Relaxed structures from a DFT study of Co at the Σ3 (111)[1-10] symmetric tilt grain boundary in fcc Rh

They can include metastable forms and reference structures, such as a clean host or a free molecule. Learned potentials proposed many of the starting structures, and made any amorphous part.

A periodic cell (CoRh143, net moment 3.9 μB), relaxed in r2SCAN with the first 12 atoms held:
144
Lattice="8.0623 4.6548 0 -8.0623 4.6548 0 0 0 26.3366" pbc="T T T"
Rh -0.672 1.163 0
Rh 2.016 1.164 0
Rh -4.703 3.491 0
Rh -2.016 3.491 0
Rh 0.672 3.491 0
Rh 3.359 3.491 0
Rh 6.047 3.491 0
Rh -3.359 5.818 0
Rh -0.672 5.818 0
Rh 2.016 5.818 0
Rh 4.703 5.818 0
Rh 0.672 8.146 0
Rh 0.67 0.387 2.201
Rh -3.361 2.714 2.201
Rh -0.674 2.714 2.201
Rh 2.014 2.714 2.201
Rh 4.702 2.714 2.202
Rh -4.706 5.041 2.202
Rh -2.017 5.042 2.202
Rh 0.671 5.041 2.203
Rh 3.358 5.041 2.201
Rh 6.045 5.043 2.203
Rh -0.674 7.369 2.202
Rh 2.014 7.369 2.201
Rh -2.019 1.94 4.394
Rh 0.669 1.938 4.39
Rh 3.356 1.937 4.389
Rh -6.052 4.264 4.394
Rh -3.363 4.265 4.389
Rh -0.674 4.265 4.389
Rh 2.014 4.264 4.394
Rh 4.7 4.265 4.389
Rh 7.387 4.265 4.389
Rh -2.019 6.592 4.392
Rh 0.669 6.592 4.389
Rh 3.356 6.592 4.39
Rh -0.675 1.158 6.588
Rh 2.014 1.163 6.588
Rh -4.704 3.489 6.588
Rh -2.02 3.487 6.583
Rh 0.665 3.489 6.588
Rh 3.354 3.489 6.583
Rh -3.361 5.817 6.589
Rh -0.678 5.817 6.589
Rh 2.01 5.818 6.588
Rh 4.698 5.813 6.588
Rh -2.019 8.141 6.589
Rh 0.67 8.145 6.583
Rh -3.362 2.713 8.785
Rh -0.678 2.713 8.785
Rh 2.013 2.714 8.785
Rh -7.394 5.038 8.786
Rh -4.705 5.041 8.786
Rh 0.665 5.041 8.786
Rh 3.355 5.038 8.786
Rh 6.043 5.037 8.786
Rh -2.02 5.051 8.796
Rh -3.354 7.362 8.796
Rh -0.686 7.362 8.796
Rh 2.01 7.369 8.786
Rh -2.021 1.936 10.969
Rh 0.666 1.936 10.969
Rh 4.71 4.241 10.969
Rh -6.053 4.263 10.969
Rh -3.352 4.285 10.969
Rh -0.691 4.285 10.969
Rh 2.01 4.263 10.969
Rh -4.683 6.591 10.969
Co -2.021 6.591 10.973
Rh 0.641 6.59 10.969
Rh 3.354 6.591 10.969
Rh -0.691 8.896 10.969
Rh -3.358 5.819 13.149
Rh -0.687 5.819 13.149
Rh -2.023 8.132 13.149
Rh -0.681 1.158 13.164
Rh -4.71 3.489 13.164
Rh -2.023 3.486 13.163
Rh 0.665 3.489 13.164
Rh 3.352 3.486 13.163
Rh -6.052 5.813 13.164
Rh 2.006 5.813 13.164
Rh 4.698 5.813 13.164
Rh 0.665 8.142 13.164
Rh -2.02 1.937 15.365
Rh 0.668 1.937 15.364
Rh 3.356 1.937 15.364
Rh -6.051 4.264 15.365
Rh -3.363 4.265 15.364
Rh -0.677 4.265 15.363
Rh 2.011 4.264 15.365
Rh 4.699 4.263 15.363
Rh 7.386 4.263 15.363
Rh -2.02 6.592 15.351
Rh 0.667 6.592 15.363
Rh 3.355 6.592 15.364
Rh 0.667 0.385 17.551
Rh -3.364 2.713 17.551
Rh -0.676 2.713 17.551
Rh 2.012 2.712 17.551
Rh -4.707 5.04 17.553
Rh -2.02 5.041 17.551
Rh 0.666 5.04 17.553
Rh 3.355 5.04 17.551
Rh 6.042 5.039 17.553
Rh -3.363 7.367 17.551
Rh -0.678 7.367 17.552
Rh 2.01 7.367 17.551
Rh -0.675 1.162 19.749
Rh 2.012 1.161 19.749
Rh -4.707 3.489 19.749
Rh -2.019 3.489 19.749
Rh 0.669 3.489 19.749
Rh 3.356 3.489 19.749
Rh 6.043 3.489 19.75
Rh -3.363 5.816 19.75
Rh -0.675 5.816 19.75
Rh 2.012 5.816 19.749
Rh 4.7 5.817 19.749
Rh 0.668 8.144 19.749
Rh -2.018 1.938 21.946
Rh 0.67 1.938 21.946
Rh 3.357 1.938 21.947
Rh -6.049 4.265 21.946
Rh -3.361 4.266 21.947
Rh -0.674 4.266 21.947
Rh 2.014 4.265 21.946
Rh 4.701 4.265 21.947
Rh 7.388 4.265 21.947
Rh -2.018 6.593 21.947
Rh 0.67 6.593 21.947
Rh 3.357 6.593 21.946
Rh 0.67 0.387 24.135
Rh -3.361 2.714 24.135
Rh -0.674 2.714 24.135
Rh 2.014 2.714 24.135
Rh 4.701 2.714 24.135
Rh -4.705 5.041 24.135
Rh -2.018 5.042 24.135
Rh 0.67 5.041 24.135
Rh 3.357 5.041 24.135
Rh 6.045 5.042 24.135
Rh -0.674 7.369 24.135
Rh 2.014 7.369 24.135

A periodic cell (CoRh143, net moment 4.4 μB), relaxed in r2SCAN with the first 12 atoms held:
144
Lattice="8.0623 4.6548 0 -8.0623 4.6548 0 0 0 26.3366" pbc="T T T"
Rh -0.672 1.163 0
Rh 2.016 1.164 0
Rh -4.703 3.491 0
Rh -2.016 3.491 0
Rh 0.672 3.491 0
Rh 3.359 3.491 0
Rh 6.047 3.491 0
Rh -3.359 5.818 0
Rh -0.672 5.818 0
Rh 2.016 5.818 0
Rh 4.703 5.818 0
Rh 0.672 8.146 0
Rh 0.67 0.386 2.202
Rh -3.361 2.714 2.202
Rh -0.673 2.714 2.202
Rh 2.014 2.714 2.202
Rh 4.702 2.714 2.201
Rh -4.705 5.042 2.201
Rh -2.017 5.042 2.201
Rh 0.67 5.041 2.202
Rh 3.358 5.042 2.202
Rh 6.045 5.041 2.202
Rh -0.674 7.369 2.202
Rh 2.014 7.369 2.202
Rh -2.019 1.938 4.391
Rh 0.669 1.937 4.391
Rh -6.051 4.264 4.392
Rh -3.362 4.265 4.391
Rh -0.674 4.264 4.392
Rh 2.013 4.264 4.391
Rh 4.7 4.266 4.392
Rh 7.387 4.264 4.391
Rh -4.706 6.592 4.391
Rh -2.019 6.592 4.391
Rh 0.668 6.592 4.391
Rh 3.356 6.592 4.391
Rh -0.676 1.161 6.588
Rh -4.707 3.489 6.588
Rh -2.019 3.489 6.588
Rh 0.669 3.488 6.591
Rh 3.356 3.488 6.588
Rh 6.042 3.488 6.588
Rh -6.05 5.815 6.588
Rh -3.363 5.816 6.592
Rh -0.676 5.816 6.588
Rh 2.012 5.816 6.588
Rh 4.699 5.817 6.591
Rh 0.667 8.143 6.591
Rh 0.669 0.387 8.786
Rh -3.364 2.71 8.781
Rh -0.678 2.713 8.786
Rh 2.009 2.713 8.781
Rh -4.706 5.04 8.79
Rh -2.021 5.04 8.79
Rh 0.667 5.042 8.786
Rh 3.354 5.038 8.786
Rh 6.044 5.038 8.786
Rh -3.363 7.366 8.79
Rh -0.675 7.368 8.782
Rh 2.013 7.367 8.786
Rh -2.024 1.939 10.974
Rh 0.67 1.937 10.975
Rh -6.051 4.264 10.973
Rh -3.365 4.278 10.995
Rh -0.679 4.264 10.973
Rh 2.011 4.26 10.974
Rh 4.697 4.261 10.973
Rh -4.695 6.583 10.995
Rh -2.035 6.583 10.995
Rh 0.663 6.591 10.975
Rh 3.356 6.593 10.975
Rh -0.679 8.914 10.975
Rh -0.679 1.16 13.169
Rh -4.704 3.506 13.169
Rh -2.029 3.506 13.169
Rh 0.665 3.486 13.169
Rh 3.367 3.471 13.169
Rh -6.034 5.809 13.169
Co -3.366 5.814 13.169
Rh -0.699 5.809 13.169
Rh 2.009 5.813 13.169
Rh 4.696 5.814 13.169
Rh -2.037 8.126 13.169
Rh 0.664 8.141 13.169
Rh -3.364 4.279 15.343
Rh -4.695 6.583 15.343
Rh -2.034 6.583 15.343
Rh -2.023 1.939 15.363
Rh 0.671 1.937 15.363
Rh -6.05 4.264 15.365
Rh -0.679 4.264 15.365
Rh 2.012 4.26 15.363
Rh 4.698 4.261 15.365
Rh 0.663 6.592 15.363
Rh 3.357 6.593 15.363
Rh -0.678 8.915 15.363
Rh -4.707 5.04 17.548
Rh -2.022 5.04 17.548
Rh -3.364 7.365 17.548
Rh 0.668 0.386 17.551
Rh -3.364 2.71 17.556
Rh -0.678 2.712 17.551
Rh 2.009 2.713 17.556
Rh 0.666 5.041 17.551
Rh 3.354 5.038 17.551
Rh 6.043 5.038 17.551
Rh -0.675 7.368 17.556
Rh 2.013 7.367 17.551
Rh -0.676 1.161 19.749
Rh -4.706 3.489 19.75
Rh -2.019 3.489 19.75
Rh 0.669 3.488 19.746
Rh 3.356 3.488 19.75
Rh 6.043 3.488 19.75
Rh -6.05 5.816 19.75
Rh -3.363 5.816 19.745
Rh -0.676 5.815 19.75
Rh 2.012 5.816 19.749
Rh 4.699 5.817 19.746
Rh 0.667 8.143 19.746
Rh -2.018 1.938 21.946
Rh 0.67 1.938 21.946
Rh -6.05 4.265 21.945
Rh -3.362 4.266 21.946
Rh -0.673 4.264 21.945
Rh 2.014 4.265 21.946
Rh 4.701 4.266 21.945
Rh 7.388 4.265 21.946
Rh -4.705 6.592 21.946
Rh -2.018 6.592 21.946
Rh 0.669 6.593 21.946
Rh 3.357 6.593 21.946
Rh 0.67 0.386 24.134
Rh -3.362 2.714 24.135
Rh -0.674 2.714 24.135
Rh 2.014 2.714 24.135
Rh 4.701 2.713 24.135
Rh -4.705 5.041 24.135
Rh -2.018 5.041 24.135
Rh 0.67 5.041 24.135
Rh 3.357 5.041 24.135
Rh 6.044 5.041 24.135
Rh -0.674 7.368 24.135
Rh 2.013 7.369 24.134

A slab (CoRh143, net moment 10.8 μB), relaxed in r2SCAN with the first 12 atoms held:
144
Lattice="8.0623 4.6548 0 -8.0623 4.6548 0 0 0 37.06" pbc="T T F"
Rh -0.671 1.163 19.633
Rh -4.702 3.491 19.633
Rh -2.015 3.491 19.633
Rh 0.672 3.491 19.633
Rh 3.36 3.491 19.633
Rh 6.047 3.491 19.633
Rh -6.046 5.818 19.633
Rh -3.359 5.818 19.633
Rh -0.671 5.818 19.633
Rh 2.016 5.818 19.633
Rh 4.704 5.818 19.633
Rh 0.672 8.146 19.633
Rh -0.679 1.159 6.508
Rh -4.71 3.486 6.508
Rh -2.022 3.486 6.508
Rh 0.665 3.486 6.508
Rh 3.353 3.486 6.508
Rh -6.054 5.813 6.508
Rh -3.366 5.813 6.508
Rh -0.679 5.813 6.508
Rh 2.009 5.813 6.508
Rh 4.696 5.813 6.508
Rh -2.022 8.141 6.508
Rh 0.665 8.141 6.508
Rh -2.02 1.936 8.661
Rh 0.668 1.936 8.661
Rh -6.051 4.263 8.661
Rh -3.363 4.263 8.661
Rh -0.676 4.263 8.661
Rh 2.012 4.263 8.661
Rh 4.699 4.263 8.661
Rh -4.707 6.591 8.661
Rh -2.019 6.591 8.661
Rh 0.668 6.591 8.661
Rh 3.355 6.591 8.661
Rh -0.676 8.918 8.661
Rh -3.364 2.712 10.84
Rh -0.676 2.712 10.84
Rh 2.011 2.712 10.84
Rh -7.395 5.039 10.84
Rh -4.707 5.039 10.84
Rh -2.02 5.039 10.84
Rh 0.668 5.039 10.84
Rh 3.355 5.039 10.84
Rh 6.042 5.039 10.84
Rh -3.364 7.366 10.84
Rh -0.676 7.366 10.84
Rh 2.011 7.367 10.84
Rh -0.676 1.16 13.045
Rh 2.012 1.161 13.045
Rh -4.707 3.488 13.045
Rh -2.02 3.488 13.045
Rh 0.668 3.488 13.045
Rh 3.355 3.488 13.045
Rh -3.363 5.815 13.045
Rh -0.676 5.815 13.045
Rh 2.012 5.815 13.045
Rh 4.699 5.815 13.045
Rh -2.019 8.143 13.045
Rh 0.668 8.143 13.045
Rh -2.018 1.937 15.242
Rh 0.669 1.937 15.242
Rh 3.357 1.937 15.242
Rh -6.049 4.265 15.242
Rh -3.362 4.265 15.242
Rh -0.674 4.265 15.242
Rh 2.013 4.265 15.242
Rh 4.701 4.265 15.242
Rh 7.388 4.264 15.242
Rh -2.018 6.592 15.242
Rh 0.669 6.592 15.242
Rh 3.357 6.592 15.242
Rh 0.671 0.387 17.431
Rh -3.36 2.714 17.431
Rh -0.673 2.714 17.432
Rh 2.014 2.714 17.431
Rh 4.702 2.714 17.431
Rh -4.704 5.041 17.431
Rh -2.016 5.042 17.431
Rh 0.671 5.041 17.432
Rh 3.358 5.042 17.432
Rh 6.046 5.041 17.432
Rh -0.673 7.369 17.432
Rh 2.015 7.369 17.431
Rh -3.358 2.716 21.832
Rh -0.669 2.713 21.839
Rh 2.017 2.715 21.832
Rh 4.702 2.715 21.833
Rh -7.39 5.041 21.832
Rh -4.703 5.042 21.837
Rh -2.015 5.041 21.833
Rh 0.672 5.042 21.835
Rh 3.36 5.045 21.839
Rh 6.047 5.042 21.835
Rh -0.674 7.368 21.839
Rh 2.015 7.37 21.832
Rh -2.019 1.939 24.023
Rh 0.669 1.939 24.019
Rh -6.045 4.267 24.026
Rh -3.362 4.267 24.025
Rh -0.675 4.268 24.023
Rh 2.014 4.263 24.023
Rh 4.703 4.263 24.024
Rh 7.392 4.268 24.024
Rh -4.704 6.591 24.025
Rh -2.015 6.594 24.019
Rh 0.674 6.594 24.023
Rh 3.358 6.591 24.019
Rh -0.673 1.163 26.23
Rh -4.705 3.499 26.234
Rh -2.022 3.491 26.228
Rh 0.669 3.488 26.23
Rh 3.357 3.485 26.228
Rh -6.04 5.812 26.234
Rh -3.37 5.811 26.234
Rh -0.674 5.818 26.231
Rh 2.015 5.816 26.23
Rh 4.7 5.816 26.23
Rh -2.017 8.143 26.231
Rh 0.674 8.146 26.229
Rh -3.376 2.738 28.403
Rh -0.675 2.715 28.403
Rh 2.028 2.688 28.403
Rh -7.363 5.042 28.403
Co -4.704 5.041 28.431
Rh -2.046 5.042 28.403
Rh 0.671 5.041 28.402
Rh 3.358 5.039 28.403
Rh 6.045 5.042 28.402
Rh -3.374 7.343 28.403
Rh -0.671 7.369 28.403
Rh 2.03 7.393 28.403
Rh -2.017 1.938 30.55
Rh -6.029 4.276 30.531
Rh -3.382 4.277 30.532
Rh -0.675 4.264 30.549
Rh 2.014 4.265 30.55
Rh 4.7 4.264 30.549
Rh -4.705 6.569 30.531
Rh 0.669 6.593 30.55
Rh -0.674 8.919 30.55
Rh 0.666 1.939 30.551
Rh -2.016 6.593 30.552
Rh 3.357 6.588 30.551

A slab (CoRh143, net moment 10 μB), relaxed in r2SCAN with the first 12 atoms held:
144
Lattice="8.0623 4.6548 0 -8.0623 4.6548 0 0 0 37.06" pbc="T T F"
Rh -0.671 1.163 19.633
Rh -4.702 3.491 19.633
Rh -2.015 3.491 19.633
Rh 0.672 3.491 19.633
Rh 3.36 3.491 19.633
Rh 6.047 3.491 19.633
Rh -6.046 5.818 19.633
Rh -3.359 5.818 19.633
Rh -0.671 5.818 19.633
Rh 2.016 5.818 19.633
Rh 4.704 5.818 19.633
Rh 0.672 8.146 19.633
Rh -0.675 1.162 6.502
Rh -4.699 3.512 6.509
Rh -2.026 3.508 6.509
Rh 0.671 3.488 6.506
Rh 3.367 3.476 6.509
Rh -6.028 5.814 6.508
Rh -0.699 5.815 6.509
Rh 2.011 5.818 6.502
Rh 4.699 5.822 6.506
Rh -2.034 8.126 6.509
Rh 0.664 8.143 6.507
Co -3.363 5.818 6.573
Rh -2.02 1.942 8.659
Rh 0.674 1.941 8.658
Rh -6.05 4.267 8.659
Rh -3.362 4.278 8.65
Rh -0.674 4.267 8.659
Rh 2.014 4.264 8.659
Rh 4.701 4.268 8.659
Rh -4.695 6.589 8.65
Rh -2.028 6.589 8.652
Rh 0.666 6.595 8.659
Rh 3.36 6.597 8.658
Rh -0.675 8.918 8.659
Rh 0.67 0.391 10.838
Rh -0.677 2.715 10.838
Rh 4.701 2.716 10.839
Rh -4.706 5.042 10.838
Rh -2.017 5.042 10.839
Rh 0.668 5.046 10.839
Rh 3.355 5.04 10.838
Rh 6.046 5.04 10.839
Rh 2.016 7.369 10.838
Rh -3.362 2.709 10.851
Rh 2.007 2.718 10.851
Rh -0.669 7.373 10.851
Rh -0.674 1.163 13.046
Rh 2.013 1.163 13.046
Rh -4.706 3.491 13.046
Rh -2.018 3.491 13.046
Rh 0.67 3.49 13.043
Rh 3.357 3.491 13.046
Rh 6.044 3.491 13.046
Rh -3.362 5.818 13.04
Rh -0.674 5.817 13.046
Rh 2.013 5.818 13.046
Rh 4.701 5.819 13.043
Rh 0.669 8.145 13.043
Rh -2.017 1.939 15.243
Rh 0.671 1.939 15.243
Rh 3.359 1.939 15.242
Rh -6.049 4.266 15.241
Rh -3.361 4.267 15.242
Rh -0.672 4.266 15.241
Rh 2.014 4.266 15.243
Rh 4.702 4.268 15.241
Rh 7.389 4.266 15.243
Rh -2.018 6.593 15.242
Rh 0.67 6.594 15.243
Rh 3.358 6.594 15.243
Rh 0.671 0.388 17.431
Rh -3.36 2.715 17.432
Rh -0.672 2.715 17.431
Rh 2.015 2.715 17.432
Rh 4.702 2.715 17.432
Rh -4.703 5.043 17.431
Rh -2.016 5.043 17.432
Rh 0.671 5.042 17.431
Rh 3.359 5.042 17.431
Rh 6.046 5.042 17.431
Rh -0.673 7.37 17.432
Rh 2.015 7.37 17.431
Rh 0.672 0.388 21.835
Rh -3.359 2.715 21.836
Rh -0.672 2.715 21.835
Rh 2.016 2.715 21.835
Rh 4.703 2.715 21.835
Rh -4.703 5.043 21.835
Rh -2.015 5.043 21.835
Rh 0.672 5.043 21.835
Rh 3.36 5.043 21.835
Rh 6.047 5.043 21.835
Rh -0.671 7.37 21.836
Rh 2.016 7.37 21.835
Rh -2.016 1.939 24.024
Rh 0.672 1.939 24.024
Rh 3.359 1.939 24.024
Rh -6.047 4.267 24.024
Rh -3.359 4.267 24.024
Rh -0.672 4.266 24.023
Rh 2.015 4.266 24.024
Rh 4.703 4.266 24.023
Rh 7.39 4.266 24.024
Rh -2.016 6.594 24.024
Rh 0.672 6.594 24.024
Rh 3.359 6.594 24.024
Rh -0.673 1.163 26.23
Rh 2.014 1.163 26.23
Rh -4.704 3.49 26.23
Rh -2.017 3.49 26.23
Rh 0.671 3.49 26.23
Rh 3.358 3.49 26.23
Rh 6.045 3.49 26.23
Rh -3.361 5.817 26.23
Rh -0.673 5.817 26.23
Rh 2.014 5.817 26.23
Rh 4.702 5.817 26.23
Rh 0.671 8.145 26.23
Rh 0.672 0.387 28.409
Rh -3.36 2.715 28.409
Rh -0.672 2.715 28.409
Rh 2.015 2.715 28.409
Rh 4.703 2.715 28.409
Rh -4.703 5.042 28.409
Rh -2.016 5.042 28.409
Rh 0.671 5.042 28.409
Rh 3.359 5.042 28.409
Rh 6.046 5.042 28.409
Rh -0.672 7.37 28.409
Rh 2.015 7.37 28.409
Rh -2.018 1.938 30.562
Rh 0.669 1.938 30.562
Rh 3.357 1.938 30.562
Rh -6.049 4.265 30.562
Rh -3.362 4.265 30.562
Rh -0.674 4.265 30.562
Rh 2.013 4.265 30.562
Rh 4.7 4.265 30.562
Rh 7.388 4.265 30.562
Rh -2.018 6.593 30.562
Rh 0.669 6.593 30.562
Rh 3.357 6.593 30.562
